Relaxed structures from a DFT study of an N vacancy near the interface of Si3N4 on the polar faces of GaN

They can include metastable forms and reference structures, such as a clean host or a free molecule. Learned potentials proposed many of the starting structures, and made any amorphous part.

A periodic cell (Ga150H42N291Si100, charge +3), relaxed in HSE06:
583
Lattice="11.0371 11.4701 0 -11.9201 11.4701 0 -0.2932 -0.2245 23.9293" pbc="T T T"
H 7.247 10.291 0.012
H -4.275 10.325 0.114
N -1.766 12.67 0.405
N 9.737 12.692 0.432
N 0.045 6.614 0.538
N -0.406 18.099 0.527
N -5.163 13.123 0.567
N -2.288 4.397 0.688
N -2.772 15.826 0.656
N -5.804 16.367 0.724
N 0.76 3.563 0.846
N 2.181 8.846 0.833
N -0.91 9.61 0.795
N 4.307 11.077 0.771
N 1.243 11.894 0.844
N 6.556 13.43 0.809
N -8.112 14.192 0.832
N 3.395 14.179 0.836
N 0.32 15.034 0.82
N 5.694 16.448 0.773
N 1.756 20.35 0.823
N -1.37 21.099 0.785
N 3.058 5.763 0.86
N -3.151 7.33 0.941
N 5.274 8.05 0.891
N -6.188 8.092 0.905
N -7.028 11.208 0.942
N -10.203 11.901 0.865
N 2.624 17.253 0.868
N -3.617 18.799 0.907
N 7.423 10.389 0.999
N -4.01 10.366 1.087
Ga -3.202 13.889 1.133
Ga 9.235 10.962 1.316
Ga 8.299 13.958 1.26
Ga -1.787 19.304 1.345
Ga 0.414 1.669 1.369
Ga -0.53 4.867 1.433
Ga 4.746 6.242 1.419
Ga 1.792 7.025 1.371
Ga -1.321 7.818 1.369
Ga -7.526 9.393 1.447
Ga 0.866 10.172 1.401
Ga -2.195 10.93 1.351
Ga 6.094 11.733 1.446
Ga -0.025 13.15 1.353
Ga -6.28 14.579 1.386
Ga 5.252 14.633 1.416
Ga -0.973 16.331 1.401
Ga -4.093 17.008 1.435
Ga 4.315 17.733 1.432
Ga 1.355 18.509 1.367
Ga 0.407 21.654 1.403
Ga 2.559 4.097 1.493
Ga -3.628 5.536 1.478
Ga 3.931 9.325 1.492
Ga -8.539 12.372 1.514
Ga 2.936 12.364 1.452
Ga 2.15 15.559 1.464
Ga -4.446 8.568 1.604
Ga 7.006 8.601 1.552
Ga -5.296 11.607 1.794
N -3.186 13.928 3.155
N 0.358 1.734 3.341
N -0.507 4.824 3.348
N -1.365 7.834 3.325
N -2.242 10.916 3.32
N 9.223 10.93 3.291
N -0.101 13.208 3.322
N 8.359 13.967 3.27
N -6.248 14.681 3.325
N -0.966 16.288 3.315
N -4.056 17 3.349
N 1.251 18.557 3.344
N -1.816 19.306 3.3
N 2.575 3.993 3.421
N -3.599 5.537 3.391
N 4.817 6.295 3.377
N 1.698 7.08 3.351
N -7.555 9.373 3.389
N 3.918 9.352 3.407
N 0.826 10.115 3.366
N 6.093 11.658 3.396
N -8.442 12.414 3.447
N 3.031 12.412 3.399
N 5.212 14.726 3.371
N 2.126 15.468 3.4
N 4.377 17.786 3.392
N 0.377 21.589 3.368
N -4.462 8.596 3.498
N 7.006 8.599 3.452
N -5.341 11.649 3.621
Ga -2.723 15.714 3.933
Ga 0.801 3.499 4.014
Ga -2.264 4.254 3.997
Ga 3.024 5.801 3.997
Ga -0.043 6.59 4.032
Ga -3.113 7.308 4.046
Ga 2.134 8.853 4.027
Ga -0.922 9.627 4
Ga 7.457 10.418 4.003
Ga -10.247 11.914 4.011
Ga 1.241 11.916 3.989
Ga -1.837 12.696 3.976
Ga 9.649 12.698 3.996
Ga -4.901 13.48 4.049
Ga 6.571 13.458 3.961
Ga 3.459 14.198 4.028
Ga 0.361 14.974 3.991
Ga -5.819 16.48 4.006
Ga 5.661 16.492 4.033
Ga 2.583 17.271 3.985
Ga -0.496 18.063 4.006
Ga -3.569 18.792 4.005
Ga 1.69 20.327 4.018
Ga -1.39 21.108 3.976
Ga -6.252 8.081 4.072
Ga 5.236 8.072 4.053
Ga -3.961 10.37 4.112
Ga -7.161 11.136 4.122
Ga 4.346 11.15 4.054
Ga -8.02 14.197 4.051
N -2.261 4.267 5.943
N -1.837 12.691 5.939
N 6.566 13.452 5.929
N 0.366 14.974 5.94
N -2.71 15.721 5.889
N -5.808 16.485 5.943
N 2.581 17.27 5.944
N -0.509 18.043 5.947
N -3.577 18.799 5.941
N -1.39 21.11 5.931
N -1.385 1.217 5.957
N 0.81 3.504 5.963
N 3.022 5.8 5.952
N -0.063 6.576 5.972
N -3.129 7.332 5.979
N -6.25 8.093 6.003
N 5.229 8.086 5.982
N -9.343 8.87 5.967
N 2.133 8.868 5.97
N -0.943 9.639 5.951
N -4.006 10.393 6.029
N 7.455 10.406 5.951
N -7.139 11.15 6.044
N 4.342 11.154 5.994
N -10.232 11.923 5.975
N 1.243 11.923 5.956
N -4.909 13.463 5.978
N -8.011 14.209 5.99
N 3.46 14.208 5.974
N 5.675 16.498 5.969
Ga -4.034 17.009 6.545
Ga 0.375 1.726 6.635
Ga -2.717 2.485 6.592
Ga 2.575 4.021 6.61
Ga -0.499 4.784 6.604
Ga -3.594 5.541 6.582
Ga 4.786 6.294 6.596
Ga 1.713 7.083 6.603
Ga -1.371 7.869 6.623
Ga -4.473 8.599 6.615
Ga 7.006 8.616 6.568
Ga -7.586 9.356 6.64
Ga 3.898 9.366 6.609
Ga -10.67 10.143 6.624
Ga 0.818 10.146 6.629
Ga -2.242 10.907 6.641
Ga 9.215 10.904 6.608
Ga -5.356 11.666 6.63
Ga 6.118 11.673 6.595
Ga -8.479 12.433 6.647
Ga 3.005 12.432 6.62
Ga -0.062 13.198 6.617
Ga -3.146 13.96 6.608
Ga -6.251 14.716 6.623
Ga 5.231 14.707 6.596
Ga 2.135 15.488 6.597
Ga -0.945 16.25 6.572
Ga 4.342 17.762 6.608
Ga 1.269 18.547 6.588
Ga -1.818 19.339 6.591
N -2.722 2.497 8.543
N -3.601 5.564 8.516
N 4.789 6.286 8.54
N 1.714 7.088 8.541
N -4.481 8.619 8.55
N 6.997 8.624 8.509
N 3.89 9.356 8.546
N 5.224 14.706 8.546
N -0.933 16.255 8.524
N -4.039 17.028 8.481
N 1.274 18.554 8.528
N -1.813 19.371 8.538
N 0.388 1.726 8.605
N 2.575 4.017 8.564
N -0.489 4.792 8.553
N -6.691 6.287 8.553
N -1.371 7.902 8.568
N -7.584 9.352 8.573
N -10.661 10.148 8.594
N 0.818 10.147 8.597
N -2.257 10.909 8.592
N 9.213 10.908 8.567
N -5.37 11.661 8.584
N 6.105 11.663 8.555
N -8.473 12.437 8.598
N 3.003 12.436 8.573
N -0.055 13.196 8.589
N -3.159 13.963 8.55
N -6.255 14.705 8.562
N 2.134 15.487 8.553
Ga -2.277 4.299 9.138
Ga -3.142 7.348 9.146
Ga 5.234 8.085 9.129
Ga -2.715 15.771 9.125
Ga -0.499 18.066 9.124
Ga -3.587 18.821 9.106
Ga -1.397 1.226 9.196
Ga 0.828 3.515 9.245
Ga -5.353 5.014 9.168
Ga 3.011 5.802 9.196
Ga -0.055 6.601 9.154
Ga -6.243 8.073 9.161
Ga -9.348 8.852 9.218
Ga 2.135 8.858 9.225
Ga -4.03 10.392 9.204
Ga 7.44 10.395 9.179
Ga -7.158 11.138 9.192
Ga 4.318 11.141 9.171
Ga -1.827 12.697 9.207
Ga -4.926 13.446 9.205
Ga 6.548 13.447 9.188
Ga -8.027 14.224 9.228
Ga 3.454 14.22 9.215
Ga 0.391 14.983 9.232
Ga -5.789 16.491 9.152
Ga 2.571 17.266 9.198
Ga -0.926 9.674 9.299
Ga -10.216 11.912 9.29
Ga 1.267 11.913 9.282
Ga -1.378 21.146 9.273
N -2.724 15.809 11.046
N -0.505 18.102 11.044
N -3.579 18.847 11.022
N -1.418 1.248 11.136
N -2.286 4.346 11.063
N -5.34 4.986 11.12
N 3 5.807 11.141
N -0.065 6.639 11.075
N -3.136 7.38 11.062
N -6.227 8.045 11.096
N 5.243 8.056 11.064
N 7.426 10.396 11.149
N -7.193 11.092 11.135
N 4.276 11.094 11.108
N -1.854 12.713 11.145
N -5.778 16.461 11.098
N 2.567 17.272 11.145
N 0.82 3.533 11.239
N -9.333 8.829 11.171
N 2.142 8.833 11.184
N -4.045 10.394 11.174
N -4.931 13.428 11.174
N 6.547 13.432 11.156
N -8.027 14.234 11.187
N 3.452 14.229 11.171
N 0.388 15 11.23
N -0.923 9.74 11.333
N -10.194 11.905 11.285
N 1.277 11.9 11.265
N -1.369 21.214 11.307
Ga -0.96 16.335 11.638
Ga -2.713 2.569 11.697
Ga -0.527 4.871 11.659
Ga -3.613 5.627 11.731
Ga -6.682 6.25 11.719
Ga 4.797 6.264 11.677
Ga -4.478 8.59 11.727
Ga 6.996 8.589 11.689
Ga -7.55 9.274 11.743
Ga 3.928 9.285 11.742
Ga -5.434 11.619 11.738
Ga 6.031 11.627 11.711
Ga -3.145 14.035 11.695
Ga -4.049 17.095 11.702
Ga -1.832 19.366 11.715
Ga 0.345 1.72 11.848
Ga 1.671 7.055 11.823
Ga -1.391 7.899 11.758
Ga 9.121 11.003 11.85
Ga -0.084 13.187 11.85
Ga -6.25 14.702 11.77
Ga 5.222 14.687 11.776
Ga 1.229 18.517 11.796
Ga 2.59 4.063 11.912
Ga -2.346 10.999 11.866
Ga -8.415 12.44 11.851
Ga 3.052 12.435 11.855
Ga 2.164 15.524 11.922
Ga -10.553 10.099 11.984
Ga 0.93 10.109 12.009
H 0.192 1.545 13.394
H 3.329 12.6 13.449
H -0.224 12.998 13.395
N 5.648 11.473 13.544
H -8.026 12.638 13.472
N -2.968 14.422 13.543
N -2.559 2.968 13.55
N -0.697 5.205 13.597
N -6.46 6.106 13.62
N 5.005 6.12 13.568
N -4.498 8.312 13.632
N 6.976 8.281 13.581
N -5.813 11.443 13.579
N -1.126 16.663 13.571
N -3.843 17.24 13.617
N -1.931 19.28 13.614
N -3.407 5.795 13.654
N -1.494 7.827 13.664
N -7.421 8.674 13.74
N 4.047 8.685 13.744
N 0.952 18.595 13.72
N 2.917 4.3 13.796
N 1.389 7.13 13.752
N 2.51 15.754 13.806
N -9.896 9.811 13.93
N 8.56 11.483 13.922
N -6.358 14.632 13.868
N 5.127 14.604 13.873
H -0.029 4.544 14.012
N 1.561 9.817 13.967
N -2.913 11.476 13.973
H -0.459 16.002 13.993
Si -2.342 4.585 14.086
H -7.223 9.616 14.108
H 4.251 9.622 14.12
H 6.099 14.845 14.093
H -5.393 14.891 14.098
Si -2.768 16.044 14.063
Si -3.53 18.881 14.125
Si -3.089 7.431 14.183
Si -5.984 7.616 14.204
Si 5.486 7.619 14.178
Si -0.666 18.296 14.236
Si -0.23 6.838 14.276
Si -7.401 16.158 14.314
H 0.44 2.69 14.446
Si 4.114 16.118 14.364
Si 1.945 19.791 14.448
Si 2.375 8.34 14.483
H -2.163 10.985 14.51
H 9.303 10.99 14.464
Si -6.363 12.809 14.526
H 0.02 14.137 14.456
Si 6.943 11.182 14.612
Si 5.137 12.802 14.567
Si -4.53 11.201 14.672
Si -3.088 13.195 14.705
Si 8.367 13.194 14.698
N 0.551 3.401 15.172
Si -10.59 10.605 15.197
N 0.117 14.874 15.159
Si 2.169 3.924 15.274
Si 0.89 10.6 15.258
N 6.794 12.844 15.279
N -4.685 12.877 15.279
Si 1.741 15.385 15.276
N -10.398 12.283 15.474
N 1.072 12.277 15.523
N -1.258 22.139 15.613
N -0.813 10.648 15.681
N -2.719 15.796 15.731
N -2.286 4.334 15.754
N -8.544 14.218 15.825
N -3.463 19.318 15.831
N -1.399 1.847 15.89
N 5.685 7.642 15.893
N -5.783 7.693 15.922
N -3.029 7.879 15.908
N 6.581 10.171 15.918
N 4.203 11.931 15.903
N -7.274 11.972 15.92
N -1.833 13.31 15.92
N 2.929 14.218 15.859
N 4.649 4.9 16.039
N -0.397 6.774 16.032
N -0.829 18.239 15.985
N -8.659 7.992 16.144
N -4.882 10.261 16.059
N 4.267 16.311 16.101
Si -0.112 0.82 16.216
Si -0.881 3.465 16.168
N 2.792 8.026 16.179
Si -8.906 12.654 16.24
Si -1.309 14.932 16.155
Si -0.55 12.275 16.284
Si 2.577 12.653 16.283
H -2.874 16.587 16.338
H -2.441 5.124 16.363
Si 7.03 8.583 16.418
N 1.519 16.719 16.423
N 1.945 5.208 16.476
Si -4.455 8.63 16.482
N -10.217 10.006 16.821
H -5.322 13.669 16.791
Si -7.321 14.867 16.848
Si -2.113 19.046 16.842
Si -1.674 7.574 16.918
Si -7.096 7.923 16.922
Si 4.37 7.916 16.891
N 1.274 10.023 16.9
Si -6.31 10.884 16.944
Si 5.262 10.86 16.904
Si 4.101 14.813 16.987
H 5.963 13.505 17.054
Si 0.042 17.203 17.132
Si 3.446 5.368 17.241
Si 0.479 5.738 17.173
Si 3.018 16.87 17.221
Si -0.825 21.674 17.224
Si -0.377 10.194 17.297
Si -9.011 9.108 17.486
N -7.297 9.582 17.519
N 4.242 9.565 17.519
N -5.979 14.075 17.484
N -0.423 4.199 17.62
Si 2.507 9.163 17.588
N -0.865 15.68 17.602
N 5.252 13.821 17.72
H -5.116 17.537 17.811
H -4.662 6.076 17.888
N -1.2 8.918 17.944
N -9.336 12.734 17.901
N 2.146 12.832 17.928
N -1.629 20.387 17.863
N -0.125 0.324 17.951
N -0.615 11.772 18.009
N -2.065 6.422 18.122
N 4.075 6.679 18.111
N 7.088 8.759 18.14
H -10.173 12.203 18.125
N -2.512 17.925 18.058
N 3.662 18.172 18.147
N 3.64 3.914 18.209
N -4.509 8.821 18.219
N 6.398 11.582 18.159
N 3.081 15.481 18.222
H 1.603 12.092 18.344
N -5.417 11.624 18.411
H -3.04 13.625 18.42
H 8.361 13.6 18.526
N 0.607 6.74 18.599
N 0.141 18.182 18.565
Si -3.979 17.5 18.745
Si -3.532 5.985 18.829
Si 7.364 10.359 18.854
Si -5.937 13.198 18.943
Si -9.078 14.069 18.906
Si 2.247 14.202 18.938
Si -4.255 10.412 18.958
Si -1.854 15.37 19.041
N -1.832 2.199 19.089
Si -1.418 3.883 19.051
Si 5.466 12.736 19.142
N -2.291 13.685 19.106
N -9.423 8.765 19.179
N 2.107 8.848 19.329
N -3.54 15.953 19.318
Si -1.111 0.683 19.38
N -3.107 4.428 19.378
Si -0.885 6.483 19.406
Si -1.581 12.16 19.41
Si -1.365 17.979 19.353
N -2.599 10.689 19.481
N 8.986 10.673 19.451
Si -1.814 20.766 19.543
Si -1.407 9.297 19.627
Si 6.507 8.131 19.706
Si 4.285 6.301 19.827
Si -4.988 8.09 19.758
N -7.652 13.373 19.848
Si 1.61 7.276 19.931
N 4.538 11.396 19.944
Si 3.826 17.666 19.861
Si 1.138 18.71 19.887
N 1.608 3.033 20.041
N 0.867 14.508 19.954
N -0.478 4.921 20.076
N 3.376 13.751 20.127
N -0.995 16.45 20.075
Si -9.72 10.157 20.174
N 4.997 16.343 20.199
N -6.488 16.358 20.184
N -4.416 18.321 20.23
N 2.588 5.873 20.264
N -3.958 6.872 20.277
N -1.563 7.766 20.327
N 4.908 7.922 20.274
N 6.65 9.756 20.302
N -5.362 14.043 20.331
N 2.108 17.317 20.259
N -2.007 19.271 20.295
N -4.932 9.743 20.421
N 5.968 13.922 20.371
Si -4.772 15.676 20.442
N -0.396 21.421 20.352
Si -4.355 4.011 20.458
N -6.564 7.823 20.465
N 1.694 11.786 20.496
N -9.777 11.861 20.546
Si 1.226 4.667 20.615
N -0.058 9.906 20.562
Si 1.704 10.064 20.564
Si 0.68 16.122 20.601
N -7.963 10.336 20.703
Si -6.941 14.766 20.719
Si 4.784 9.749 20.791
Si 3.331 12.184 20.797
Si 4.469 14.799 20.774
Si -8.142 12.01 20.939
Si 0.702 13.081 21.03
H -0.738 22.174 20.958
N -0.479 0.971 21.095
Si 1.128 1.638 21.064
Si -6.567 9.489 21.101
H -0.399 10.718 21.086
N -0.926 12.433 21.107
Si -3.215 18.861 21.449
Si -2.748 7.378 21.487
N 0.709 7.355 21.544
H 0.152 8.208 21.495
N 0.281 18.865 21.53
H -0.265 19.72 21.466
N 3.138 9.889 21.654
H -4.228 12.438 21.692
Si 7.264 10.096 21.903
Si -4.111 10.155 21.954
N -3.506 11.815 22.061
N 7.941 11.75 22.132
N -4.105 4.287 22.187
N -4.567 15.83 22.179
N 0.815 4.817 22.321
N 8.205 8.746 22.307
N -3.225 8.784 22.318
N -7.444 15.066 22.328
N 0.34 16.313 22.309
N -2.365 17.508 22.344
N -1.914 6.021 22.36
N 5.534 10.147 22.387
H 7.134 12.303 22.442
N 4.087 15.086 22.424
Si -1.667 1.257 22.503
N -1.343 3.034 22.526
N -5.842 10.352 22.531
N 3.629 12.397 22.472
N -7.738 12.462 22.511
Si -2.072 12.759 22.475
N 1.236 13.775 22.523
N -1.793 14.521 22.509
N 1.664 2.277 22.571
H -5.977 6.1 22.573
H 5.399 6.113 22.569
Si -0.14 6.221 22.648
Si -0.596 17.719 22.634
Si -2.503 4.39 22.85
Si -2.944 15.885 22.826
Si -6.171 16.193 22.906
Si 4.053 10.82 22.953
Si 2.989 13.863 23.047
Si -0.044 14.835 23.031
Si 5.352 16.172 22.956
Si 0.373 3.36 23.061
Si -8.55 13.907 23.059
Si -6.562 11.658 23.458
H 1.94 8.626 23.743
H -1.269 9.376 23.707
H 1.463 20.113 23.734
H -1.732 20.864 23.696
H -6.408 7.863 23.82
H 5.012 7.886 23.803
H -3.957 18.741 23.829
H -3.503 7.24 23.863
